Relaxed surfaces of Sc2Ni3Si (P63/mmc)

Miller indices refer to the conventional cell with roughly a = 4.9 Å, c = 7.6 Å. A slab's termination, or an adsorbate's site, needn't be the most stable one. Unless it was free, the lattice is the bulk crystal's, which may come from another functional.

A (0001) slab (6 Ni, 4 Sc and 2 Si atoms), relaxed in RPBE with the first 6 atoms held:
12
Lattice="5.0515 0 0 -2.5257 4.3747 0 0 0 21.1904" pbc="T T F"
Ni 0 1.469 9.849
Ni -1.253 3.64 9.849
Ni 1.253 3.64 9.849
Sc 2.526 1.458 11.341
Si 0 0 11.795
Sc 0 2.916 12.248
Sc 0 2.916 7.53
Si 0 0 7.815
Sc 2.526 1.458 8.468
Ni 1.289 0.744 13.524
Ni 3.762 0.744 13.524
Ni 2.526 2.886 13.524

A (0001) slab (6 Ni, 4 Sc and 2 Si atoms), relaxed in RPBE with the first 6 atoms held:
12
Lattice="5.0515 0 0 -2.5257 4.3747 0 0 0 21.1904" pbc="T T F"
Sc 0 2.916 6.28
Si 0 0 6.565
Sc 2.526 1.458 7.218
Ni 0 1.469 8.599
Ni -1.253 3.64 8.599
Ni 1.253 3.64 8.599
Sc 2.526 1.458 10.111
Si 0 0 10.496
Sc 0 2.916 11.248
Ni 1.28 0.739 12.294
Ni 3.771 0.739 12.294
Ni 2.526 2.897 12.294

A (0001) slab with CO added as an adsorbate (1 C, 6 Ni, 1 O, 4 Sc and 2 Si atoms), relaxed in RPBE with the first 6 atoms held:
14
Lattice="5.0515 0 0 -2.5257 4.3747 0 0 0 21.1904" pbc="T T F"
Ni 1.289 0.744 6.416
Ni 3.762 0.744 6.416
Ni 2.526 2.886 6.416
Sc 0 2.916 7.692
Si 0 0 8.146
Sc 2.526 1.458 8.599
Ni -1.263 3.614 10.037
Ni -0.008 1.486 10.065
Ni 1.239 3.628 10.063
Sc 2.522 1.479 11.563
Si 0.006 0 11.935
Sc 0.036 2.975 12.769
C 1.467 0.402 13.227
O 1.537 1.717 13.592

A (0001) slab with CO added as an adsorbate (1 C, 6 Ni, 1 O, 4 Sc and 2 Si atoms), relaxed in RPBE with the first 6 atoms held:
14
Lattice="5.0515 0 0 -2.5257 4.3747 0 0 0 21.1904" pbc="T T F"
Sc 0 2.916 6.28
Si 0 0 6.565
Sc 2.526 1.458 7.218
Ni 0 1.469 8.599
Ni -1.253 3.64 8.599
Ni 1.253 3.64 8.599
Sc 2.525 1.458 10.119
Si 5.05 0 10.503
Sc -0.001 2.916 11.209
Ni 1.27 0.732 12.395
Ni 3.78 0.734 12.397
Ni 2.525 2.908 12.396
C 2.523 1.458 13.702
O 2.52 1.457 14.895

A (0001) slab with CO added as an adsorbate (1 C, 6 Ni, 1 O, 4 Sc and 2 Si atoms), relaxed in RPBE with the first 6 atoms held:
14
Lattice="5.0515 0 0 -2.5257 4.3747 0 0 0 21.1904" pbc="T T F"
Ni 1.289 0.744 6.416
Ni 3.762 0.744 6.416
Ni 2.526 2.886 6.416
Sc 0 2.916 7.692
Si 0 0 8.146
Sc 2.526 1.458 8.599
Ni 0.006 1.495 10.043
Ni -1.23 3.649 10.058
Ni 1.239 3.651 10.078
Sc 2.552 1.52 11.541
Si 0.006 0.021 11.942
Sc 0.038 2.759 12.92
C 2.866 2.491 13.421
O -1.494 2.836 14.427

A (0001) slab with CO added as an adsorbate (1 C, 6 Ni, 1 O, 4 Sc and 2 Si atoms), relaxed in RPBE with the first 6 atoms held:
14
Lattice="5.0515 0 0 -2.5257 4.3747 0 0 0 21.1904" pbc="T T F"
Sc 0 2.916 6.28
Si 0 0 6.565
Sc 2.526 1.458 7.218
Ni 0 1.469 8.599
Ni -1.253 3.64 8.599
Ni 1.253 3.64 8.599
Sc 2.524 1.455 10.115
Si 2.524 4.324 10.533
Sc -0.003 2.937 11.222
Ni 1.288 0.813 12.29
Ni 3.756 0.814 12.289
Ni 2.518 3.001 12.486
C 2.485 2.982 14.274
O 2.457 2.962 15.432

A (0001) slab (6 Ni, 4 Sc and 2 Si atoms), relaxed in RPBE with the first 6 atoms held:
12
Lattice="5.0515 0 0 -2.5257 4.3747 0 0 0 21.1904" pbc="T T F"
Ni 1.289 0.744 6.416
Ni 3.762 0.744 6.416
Ni 2.526 2.886 6.416
Sc 0 2.916 7.692
Si 0 0 8.146
Sc 2.526 1.458 8.599
Ni 0 1.459 10.115
Ni -1.263 3.646 10.115
Ni 1.263 3.646 10.115
Sc 2.526 1.459 11.481
Si 0 0.001 12.151
Sc 0 2.917 12.416
